Relaxed structures from a DFT study of the Si vacancy at the Si core of the Frank partial of vacancy type in SiC (P63mc)

They can include metastable forms and reference structures, such as a clean host or a free molecule. Learned potentials proposed many of the starting structures, and made any amorphous part.

The defect in the dipole's cell (C360Si359, charge -1, net moment 1 μB), relaxed in r2SCAN:
719
Lattice="15.9459 -19.0004 0.0069 16.0182 19.0004 0.1043 0 0 12.3107" pbc="T T T"
C 15.935 -9.075 0.032
Si 19.473 -8.434 0.048
C 14.196 -6.489 0.049
C 21.252 -8.996 0.051
C 19.481 -6.546 0.068
Si 15.982 -5.93 0.065
Si 21.236 -5.862 0.071
C 16.032 -4.059 0.099
C 21.252 -3.997 0.088
C 10.71 -3.708 0.066
Si 17.797 -3.437 0.102
Si 12.55 -3.337 0.099
C 17.875 -1.563 0.137
Si 21.346 -0.918 0.121
C 8.989 2.863 0.119
C 19.484 3.426 0.136
Si 21.245 3.995 0.12
Si 16.033 4.057 0.145
C 10.689 5.604 0.114
Si 7.117 5.746 0.066
C 16.01 5.931 0.119
C 21.273 5.853 0.101
Si 12.458 6.376 0.116
Si 17.772 6.571 0.111
C 7.127 7.654 0.065
C 12.468 8.254 0.096
C 17.768 8.464 0.09
Si 10.659 8.684 0.087
Si 15.991 9.079 0.09
C 10.662 10.565 0.067
C 12.694 -1.511 0.18
Si 10.983 -0.871 0.231
Si 16.136 -0.934 0.151
C 16.128 0.931 0.182
C 21.21 0.909 0.206
Si 14.392 1.55 0.2
Si 19.502 1.557 0.173
C 14.294 3.41 0.157
Si 10.734 3.745 0.151
C 11.045 0.918 0.289
Si 9.225 1.023 0.396
Si 6.354 0.231 1.224
C 25.256 0.395 1.234
C 4.492 -0.357 1.349
C 7.999 -3.318 1.407
C 2.627 -2.902 1.449
Si 4.456 -2.306 1.421
Si 0.784 0.323 1.433
C 16.78 -16.754 1.476
C 18.616 -14.201 1.523
C 13.227 -14.044 1.509
Si 15.023 -13.493 1.519
Si 20.404 -13.519 1.549
C 15.039 -11.572 1.545
C 9.725 -11.113 1.524
Si 13.28 -10.83 1.541
C 7.944 -8.391 1.505
Si 11.512 -8.152 1.542
C 6.165 -5.675 1.479
Si 7.97 -5.226 1.464
Si 27.136 0.558 1.531
C 6.348 2.285 1.48
Si 2.66 2.877 1.473
C 20.401 -11.588 1.574
Si 18.606 -10.997 1.563
C 18.598 -9.096 1.58
C 13.264 -8.934 1.557
C 23.924 -8.747 1.601
Si 16.829 -8.457 1.577
Si 22.118 -8.303 1.595
C 16.845 -6.567 1.601
C 22.118 -6.435 1.607
C 11.52 -6.267 1.557
Si 18.611 -5.935 1.61
Si 13.339 -5.834 1.59
Si 23.866 -5.702 1.601
C 18.649 -4.062 1.635
C 13.399 -3.984 1.634
C 23.844 -3.883 1.599
Si 15.184 -3.418 1.643
Si 20.401 -3.401 1.635
Si 9.818 -3.012 1.608
Si 25.485 -2.944 1.6
C 29.107 -2.93 1.577
Si 24.2 -1.043 1.58
C 30.891 -0.306 1.551
C 27.349 2.514 1.585
Si 29.169 3.02 1.593
Si 8.038 3.307 1.631
Si 23.897 3.712 1.634
C 8.029 5.217 1.618
C 23.926 5.606 1.604
Si 25.743 5.974 1.62
Si 9.777 6.098 1.645
Si 20.42 6.503 1.642
C 9.797 7.981 1.628
Si 7.981 8.376 1.606
C 15.122 8.424 1.633
C 20.417 8.388 1.623
Si 23.994 8.713 1.615
Si 13.329 8.944 1.631
Si 18.657 9.076 1.625
C 13.318 10.843 1.61
C 18.641 10.976 1.608
Si 11.509 11.304 1.604
Si 22.203 11.412 1.605
Si 16.858 11.634 1.606
C 11.494 13.218 1.593
C 16.841 13.556 1.588
Si 13.214 14.095 1.587
Si 18.638 14.173 1.58
Si 14.967 16.757 1.564
C 15.28 -1.554 1.688
C 20.496 -1.539 1.67
Si 13.553 -0.916 1.717
Si 18.738 -0.936 1.68
C 13.571 0.926 1.749
C 18.707 0.93 1.731
Si 22.093 1.53 1.703
Si 16.967 1.562 1.721
C 11.68 3.321 1.702
C 16.899 3.439 1.687
C 22.081 3.352 1.655
Si 13.412 3.99 1.692
Si 18.647 4.056 1.678
C 13.372 5.841 1.66
C 18.642 5.932 1.653
Si 15.126 6.537 1.654
C 9.951 -1.18 1.799
Si 11.831 1.506 1.803
C 8.765 -0.07 2.044
C 7.283 -0.56 2.61
Si 7.18 -2.511 2.901
Si 3.563 0.305 2.921
C 14.039 -16.693 3.017
Si 15.867 -16.1 3.021
Si 8.846 -7.854 3.043
C 8.833 -5.951 3.021
Si 5.313 -4.949 3.01
C 5.346 -3.003 2.97
C 1.718 -0.325 2.961
C 3.585 2.237 3.003
Si 5.402 2.908 3.028
C 15.912 -14.173 3.052
Si 17.709 -13.557 3.065
Si 12.364 -13.317 3.053
C 17.716 -11.637 3.094
C 12.378 -11.393 3.075
Si 15.94 -10.971 3.089
Si 21.264 -10.884 3.122
Si 10.632 -10.58 3.064
C 15.935 -9.074 3.109
C 21.252 -8.996 3.129
C 10.598 -8.682 3.073
Si 14.177 -8.368 3.101
Si 19.474 -8.433 3.125
Si 24.798 -8.037 3.141
C 14.197 -6.489 3.126
C 19.482 -6.545 3.146
C 24.799 -6.167 3.139
Si 15.983 -5.93 3.143
Si 21.238 -5.861 3.149
Si 10.661 -5.574 3.095
Si 26.518 -5.256 3.137
C 10.71 -3.709 3.143
Si 23.001 -3.308 3.141
C 26.49 -3.33 3.132
Si 28.154 -2.322 3.113
C 23.165 -1.422 3.127
C 28.062 -0.268 3.067
Si 29.954 0.355 3.088
Si 26.472 3.245 3.143
C 5.382 4.871 3.08
C 26.59 5.217 3.149
Si 7.116 5.746 3.144
Si 23.085 6.311 3.149
C 7.127 7.654 3.142
C 10.662 10.565 3.145
C 21.304 10.845 3.146
C 15.973 10.982 3.149
Si 14.173 11.556 3.145
Si 19.539 11.585 3.143
C 14.146 13.496 3.128
C 19.528 13.506 3.123
Si 15.927 14.19 3.123
C 15.903 16.118 3.104
Si 17.725 16.751 3.09
C 16.033 -4.059 3.176
C 21.258 -3.996 3.166
Si 17.798 -3.436 3.179
Si 12.55 -3.337 3.177
C 17.877 -1.563 3.214
Si 16.138 -0.936 3.227
Si 21.387 -0.913 3.207
C 8.989 2.863 3.196
C 24.665 3.064 3.158
C 14.297 3.41 3.234
C 19.504 3.422 3.219
Si 10.734 3.745 3.229
Si 21.266 3.979 3.218
Si 16.036 4.057 3.222
C 10.688 5.604 3.192
C 21.281 5.843 3.18
C 16.011 5.93 3.196
Si 12.458 6.376 3.194
Si 17.773 6.57 3.189
C 23.077 8.196 3.151
C 12.467 8.254 3.173
C 17.768 8.463 3.168
Si 10.659 8.684 3.164
Si 21.325 8.951 3.158
Si 15.992 9.079 3.168
C 12.693 -1.512 3.257
Si 10.982 -0.871 3.309
C 16.131 0.929 3.258
C 21.393 0.925 3.306
Si 14.395 1.55 3.277
Si 19.595 1.556 3.261
C 11.044 0.917 3.367
Si 9.224 1.023 3.474
Si 6.353 0.231 4.302
C 4.492 -0.357 4.426
Si 7.97 -5.226 4.542
C 7.999 -3.318 4.485
C 2.627 -2.901 4.527
Si 4.456 -2.306 4.499
Si 0.786 0.324 4.511
C 16.782 -16.753 4.554
C 18.617 -14.2 4.6
C 13.234 -14.038 4.587
Si 15.027 -13.489 4.595
Si 20.404 -13.518 4.626
C 15.041 -11.57 4.622
C 9.729 -11.104 4.601
Si 18.606 -10.996 4.64
Si 13.282 -10.827 4.615
C 13.265 -8.932 4.633
C 7.944 -8.389 4.582
Si 11.512 -8.151 4.617
C 11.52 -6.267 4.634
C 6.165 -5.675 4.557
Si 24.252 -1.062 4.616
C 30.896 -0.305 4.629
Si 27.225 0.526 4.612
C 6.348 2.285 4.558
Si 2.661 2.877 4.551
Si 14.97 16.758 4.642
C 20.401 -11.588 4.652
C 18.598 -9.096 4.658
C 23.925 -8.747 4.679
Si 16.829 -8.457 4.654
Si 22.118 -8.304 4.673
C 16.846 -6.567 4.678
C 22.118 -6.437 4.685
Si 18.612 -5.934 4.687
Si 13.339 -5.834 4.667
Si 23.867 -5.707 4.68
C 18.651 -4.061 4.712
C 13.399 -3.984 4.711
C 23.847 -3.892 4.679
Si 15.184 -3.418 4.72
Si 20.404 -3.398 4.71
Si 9.818 -3.012 4.685
Si 25.494 -2.966 4.673
C 29.111 -2.931 4.655
C 20.502 -1.535 4.739
C 25.401 0.357 4.652
C 27.378 2.513 4.666
Si 29.183 3.025 4.666
Si 8.037 3.307 4.709
Si 23.894 3.776 4.655
C 8.029 5.217 4.695
C 23.927 5.646 4.689
C 13.372 5.841 4.737
C 18.643 5.93 4.729
Si 25.748 5.987 4.684
Si 9.777 6.098 4.723
Si 15.126 6.537 4.731
Si 20.421 6.503 4.718
C 9.797 7.981 4.706
Si 7.982 8.376 4.683
C 15.122 8.424 4.71
C 20.418 8.389 4.699
Si 23.994 8.715 4.691
Si 13.329 8.944 4.708
Si 18.657 9.076 4.702
C 13.318 10.843 4.688
C 18.641 10.976 4.686
Si 11.509 11.304 4.681
Si 22.203 11.413 4.682
Si 16.858 11.634 4.684
C 11.494 13.219 4.67
C 16.841 13.556 4.665
Si 13.215 14.094 4.664
Si 18.638 14.174 4.658
C 15.279 -1.554 4.764
Si 13.553 -0.916 4.793
Si 18.745 -0.936 4.752
C 13.571 0.926 4.824
C 18.732 0.929 4.789
Si 16.981 1.563 4.785
C 11.681 3.321 4.779
C 16.902 3.438 4.761
C 22.097 3.357 4.766
Si 13.412 3.99 4.768
Si 18.651 4.053 4.756
C 9.951 -1.18 4.877
Si 11.831 1.506 4.88
Si 22.25 1.515 4.93
C 8.765 -0.07 5.121
C 7.282 -0.56 5.687
Si 24.517 1.287 5.942
C 5.346 -3.003 6.048
Si 7.18 -2.511 5.979
C 1.719 -0.324 6.04
Si 3.564 0.305 6
C 14.047 -16.691 6.096
Si 15.871 -16.098 6.1
C 15.914 -14.171 6.13
Si 17.711 -13.556 6.143
Si 12.38 -13.299 6.128
Si 10.635 -10.574 6.141
Si 8.846 -7.852 6.12
C 8.833 -5.95 6.098
Si 5.312 -4.948 6.088
C 3.586 2.237 6.081
Si 5.402 2.908 6.106
C 17.717 -11.636 6.172
C 12.384 -11.383 6.152
Si 15.941 -10.97 6.166
Si 21.264 -10.884 6.199
C 15.935 -9.074 6.186
C 21.252 -8.997 6.207
C 10.599 -8.679 6.151
Si 14.177 -8.368 6.179
Si 19.473 -8.433 6.203
Si 24.798 -8.037 6.22
C 14.196 -6.489 6.204
C 19.482 -6.546 6.223
C 24.801 -6.168 6.218
Si 15.983 -5.93 6.22
Si 21.237 -5.861 6.226
Si 10.661 -5.574 6.173
Si 26.521 -5.257 6.216
C 21.256 -3.996 6.242
C 10.71 -3.709 6.221
Si 22.996 -3.305 6.213
C 26.494 -3.328 6.211
Si 28.166 -2.323 6.193
C 23.163 -1.416 6.187
C 28.104 -0.271 6.163
Si 29.972 0.355 6.177
C 24.708 3.105 6.203
Si 26.548 3.323 6.203
C 5.382 4.871 6.158
C 26.605 5.25 6.225
Si 7.117 5.746 6.222
Si 23.076 6.328 6.224
C 7.127 7.654 6.22
C 23.074 8.207 6.231
C 17.768 8.464 6.244
Si 10.659 8.684 6.242
Si 21.322 8.955 6.235
Si 15.992 9.079 6.245
C 10.663 10.565 6.222
C 21.303 10.847 6.223
C 15.973 10.982 6.226
Si 14.173 11.556 6.223
Si 19.538 11.586 6.221
C 14.146 13.496 6.206
C 19.528 13.507 6.201
Si 15.927 14.19 6.201
C 15.904 16.118 6.183
Si 17.726 16.751 6.169
C 16.033 -4.059 6.253
Si 17.798 -3.436 6.255
Si 12.55 -3.337 6.254
C 17.878 -1.562 6.286
C 12.692 -1.512 6.334
Si 16.139 -0.935 6.301
Si 21.371 -0.907 6.289
C 16.137 0.931 6.324
Si 14.398 1.55 6.348
Si 19.56 1.552 6.349
C 8.989 2.863 6.274
C 14.296 3.41 6.31
C 19.494 3.423 6.3
Si 10.734 3.745 6.306
Si 21.255 3.987 6.291
Si 16.036 4.056 6.297
C 10.688 5.604 6.269
C 16.011 5.93 6.272
C 21.275 5.851 6.261
Si 12.458 6.376 6.271
Si 17.773 6.571 6.264
C 12.468 8.254 6.251
Si 10.982 -0.871 6.386
C 11.044 0.917 6.443
C 21.291 0.92 6.411
Si 9.224 1.023 6.551
Si 6.354 0.231 7.38
C 4.492 -0.357 7.505
C 16.784 -16.752 7.633
C 6.165 -5.674 7.634
Si 7.97 -5.225 7.62
C 7.999 -3.318 7.563
C 2.627 -2.901 7.605
Si 4.456 -2.306 7.577
Si 0.79 0.324 7.593
C 25.262 0.47 7.562
C 6.348 2.285 7.636
Si 2.662 2.878 7.629
C 18.617 -14.2 7.678
C 13.234 -14.036 7.664
Si 15.029 -13.489 7.673
Si 20.405 -13.518 7.704
C 15.042 -11.569 7.7
C 20.401 -11.588 7.73
C 9.73 -11.098 7.678
Si 18.606 -10.996 7.718
Si 13.284 -10.824 7.695
C 18.598 -9.096 7.736
C 13.265 -8.93 7.712
Si 16.829 -8.457 7.732
C 7.945 -8.386 7.66
Si 11.512 -8.149 7.696
C 11.52 -6.266 7.713
Si 13.34 -5.833 7.745
C 29.112 -2.933 7.736
Si 24.229 -1.086 7.704
C 30.905 -0.306 7.714
Si 27.188 0.532 7.664
C 27.37 2.523 7.737
Si 29.187 3.025 7.743
Si 23.883 3.802 7.744
C 11.495 13.218 7.749
C 16.84 13.557 7.744
Si 13.216 14.093 7.744
Si 18.638 14.174 7.736
Si 14.973 16.757 7.722
C 23.924 -8.747 7.757
Si 22.118 -8.304 7.75
C 16.844 -6.567 7.756
C 22.118 -6.436 7.762
Si 18.611 -5.936 7.765
Si 23.866 -5.705 7.756
C 18.647 -4.063 7.789
C 13.399 -3.983 7.789
C 23.844 -3.887 7.755
Si 15.184 -3.418 7.797
Si 20.399 -3.402 7.787
Si 9.818 -3.012 7.763
Si 25.494 -2.964 7.752
C 15.279 -1.553 7.839
C 20.491 -1.543 7.818
Si 18.736 -0.935 7.83
Si 8.038 3.307 7.787
C 16.894 3.44 7.84
C 22.093 3.362 7.836
Si 13.411 3.99 7.844
Si 18.642 4.056 7.832
C 8.029 5.217 7.773
C 23.931 5.651 7.757
C 13.372 5.841 7.814
C 18.639 5.933 7.807
Si 25.753 6.001 7.764
Si 9.777 6.098 7.8
Si 15.126 6.537 7.808
Si 20.416 6.509 7.794
C 9.797 7.981 7.783
Si 7.982 8.375 7.761
C 15.122 8.424 7.788
C 20.416 8.393 7.778
Si 23.993 8.722 7.769
Si 13.329 8.944 7.786
Si 18.655 9.078 7.78
C 13.318 10.843 7.765
C 18.641 10.977 7.763
Si 11.509 11.304 7.76
Si 22.202 11.414 7.76
Si 16.857 11.635 7.762
Si 13.553 -0.916 7.869
C 13.571 0.926 7.898
C 18.695 0.929 7.873
Si 16.962 1.563 7.866
C 11.68 3.321 7.856
C 9.952 -1.18 7.955
Si 11.831 1.506 7.955
Si 22.17 1.514 8.003
C 8.766 -0.07 8.199
C 7.283 -0.56 8.765
Si 24.467 1.282 9.026
C 5.346 -3.003 9.126
Si 7.181 -2.511 9.057
C 1.72 -0.324 9.12
Si 3.564 0.305 9.079
C 14.041 -16.692 9.174
Si 15.87 -16.099 9.178
C 15.913 -14.173 9.208
Si 17.71 -13.557 9.221
Si 12.379 -13.3 9.207
C 17.717 -11.637 9.25
C 12.383 -11.384 9.23
Si 15.94 -10.97 9.245
Si 10.635 -10.572 9.221
C 10.6 -8.678 9.23
Si 8.846 -7.852 9.2
C 8.833 -5.95 9.177
Si 5.313 -4.948 9.166
C 28.061 -0.269 9.224
Si 29.957 0.355 9.247
C 3.586 2.237 9.159
Si 5.403 2.908 9.184
C 5.382 4.871 9.236
Si 17.726 16.751 9.248
Si 21.264 -10.884 9.277
C 15.935 -9.074 9.264
C 21.252 -8.996 9.284
Si 14.177 -8.367 9.258
Si 19.473 -8.434 9.281
Si 24.797 -8.037 9.298
C 14.196 -6.489 9.282
C 19.481 -6.547 9.301
C 24.798 -6.166 9.296
Si 15.982 -5.93 9.298
Si 21.236 -5.864 9.304
Si 10.661 -5.573 9.251
Si 26.519 -5.258 9.295
C 16.031 -4.059 9.331
C 21.252 -4 9.32
C 10.711 -3.708 9.299
Si 17.795 -3.437 9.333
Si 12.551 -3.337 9.332
Si 22.991 -3.31 9.293
C 26.49 -3.331 9.29
Si 28.156 -2.326 9.269
C 23.15 -1.418 9.271
C 24.694 3.101 9.268
Si 26.539 3.322 9.282
C 26.6 5.248 9.301
C 10.689 5.604 9.347
Si 7.117 5.746 9.299
C 21.273 5.854 9.335
Si 23.075 6.328 9.303
Si 12.458 6.376 9.349
Si 17.77 6.573 9.342
C 7.127 7.654 9.298
C 23.075 8.205 9.307
C 12.468 8.254 9.329
C 17.767 8.465 9.322
Si 10.659 8.684 9.32
Si 21.322 8.955 9.313
Si 15.991 9.08 9.323
C 10.662 10.565 9.3
C 21.303 10.848 9.301
C 15.973 10.983 9.304
Si 14.173 11.556 9.301
Si 19.538 11.586 9.299
C 14.146 13.496 9.286
C 19.528 13.507 9.279
Si 15.927 14.19 9.28
C 15.903 16.117 9.263
C 17.871 -1.565 9.364
C 12.694 -1.511 9.412
Si 16.133 -0.934 9.379
Si 21.355 -0.912 9.364
C 16.119 0.93 9.404
Si 14.388 1.551 9.427
Si 19.528 1.553 9.423
C 8.99 2.863 9.351
C 14.292 3.41 9.388
C 19.487 3.425 9.374
Si 10.735 3.745 9.384
Si 21.247 3.992 9.365
Si 16.03 4.058 9.375
C 16.009 5.932 9.35
Si 10.983 -0.871 9.463
C 11.046 0.918 9.521
C 21.252 0.916 9.488
Si 9.225 1.023 9.628
Si 6.354 0.231 10.458
C 7.999 -3.318 10.64
C 4.493 -0.357 10.583
C 25.241 0.468 10.598
C 16.78 -16.753 10.711
C 13.23 -14.039 10.741
C 7.944 -8.389 10.739
C 6.165 -5.675 10.712
Si 7.971 -5.225 10.698
C 2.628 -2.902 10.683
Si 4.456 -2.306 10.655
Si 0.783 0.324 10.669
Si 27.167 0.53 10.741
C 6.349 2.285 10.713
Si 2.66 2.877 10.707
C 18.616 -14.201 10.756
Si 15.027 -13.491 10.751
Si 20.404 -13.518 10.782
C 15.04 -11.571 10.778
C 20.401 -11.588 10.808
C 9.729 -11.101 10.756
Si 18.606 -10.997 10.796
Si 13.282 -10.826 10.774
C 18.598 -9.097 10.813
C 13.265 -8.932 10.79
C 23.924 -8.747 10.835
Si 16.829 -8.458 10.81
Si 22.118 -8.304 10.828
Si 11.512 -8.151 10.775
C 16.843 -6.568 10.834
C 22.117 -6.437 10.841
C 11.52 -6.267 10.791
Si 18.61 -5.937 10.843
Si 13.339 -5.833 10.824
Si 23.864 -5.704 10.835
C 23.84 -3.886 10.835
Si 9.818 -3.012 10.841
Si 25.49 -2.963 10.832
C 29.106 -2.93 10.813
Si 24.218 -1.089 10.788
C 30.887 -0.306 10.788
C 27.361 2.518 10.812
Si 29.18 3.022 10.821
Si 23.876 3.798 10.826
C 23.929 5.647 10.832
Si 25.751 5.997 10.846
Si 7.982 8.376 10.839
Si 23.993 8.717 10.849
C 13.317 10.843 10.843
C 18.641 10.977 10.841
Si 11.508 11.305 10.838
Si 22.203 11.413 10.838
Si 16.857 11.634 10.839
C 11.493 13.22 10.828
C 16.841 13.556 10.821
Si 13.214 14.094 10.822
Si 18.638 14.174 10.814
Si 14.967 16.757 10.799
C 18.645 -4.065 10.867
C 13.399 -3.983 10.867
Si 15.184 -3.418 10.876
Si 20.396 -3.405 10.865
C 15.28 -1.553 10.92
C 20.48 -1.548 10.893
Si 13.553 -0.915 10.949
Si 18.726 -0.937 10.906
C 18.669 0.927 10.945
Si 16.945 1.563 10.942
Si 8.038 3.307 10.865
C 11.68 3.321 10.935
C 16.89 3.44 10.917
C 22.085 3.364 10.903
Si 13.411 3.99 10.924
Si 18.637 4.059 10.907
C 8.029 5.217 10.851
C 13.372 5.841 10.892
C 18.638 5.935 10.884
Si 9.777 6.097 10.878
Si 15.126 6.537 10.887
Si 20.416 6.509 10.872
C 9.797 7.981 10.861
C 15.122 8.424 10.866
C 20.416 8.393 10.855
Si 13.328 8.944 10.864
Si 18.656 9.077 10.858
C 9.953 -1.18 11.032
C 13.571 0.927 10.981
Si 11.831 1.506 11.035
Si 22.154 1.512 11.048
C 8.767 -0.069 11.277
C 7.284 -0.56 11.843
Si 7.181 -2.511 12.134
Si 24.451 1.274 12.092
Si 5.313 -4.949 12.244
C 5.346 -3.003 12.204
C 1.717 -0.325 12.195
Si 3.563 0.305 12.155
C 3.585 2.237 12.236
C 14.033 -16.693 12.253
Si 15.864 -16.1 12.256
C 15.91 -14.174 12.286
Si 17.708 -13.557 12.299
Si 12.374 -13.305 12.286
C 17.716 -11.637 12.328
C 12.381 -11.388 12.307
Si 15.939 -10.972 12.323
Si 10.632 -10.579 12.301
C 10.599 -8.682 12.308
Si 14.177 -8.369 12.336
Si 8.846 -7.854 12.278
C 8.833 -5.951 12.254
Si 10.661 -5.574 12.329
Si 28.148 -2.321 12.348
C 28.038 -0.267 12.308
Si 29.944 0.356 12.327
Si 5.402 2.908 12.261
C 24.692 3.087 12.337
C 5.382 4.871 12.314
C 15.902 16.118 12.338
Si 17.725 16.751 12.324
Si 21.264 -10.884 12.355
Si 24.797 -8.037 12.375
C 24.799 -6.167 12.373
Si 26.517 -5.255 12.374
Si 22.99 -3.303 12.374
C 26.484 -3.328 12.37
C 23.141 -1.41 12.356
Si 26.531 3.313 12.363
C 26.597 5.239 12.379
Si 23.08 6.311 12.39
C 23.076 8.195 12.387
Si 21.324 8.951 12.392
C 21.304 10.845 12.379
C 15.973 10.982 12.382
Si 14.173 11.556 12.379
Si 19.539 11.585 12.377
C 14.146 13.496 12.362
C 19.529 13.506 12.356
Si 15.927 14.19 12.357
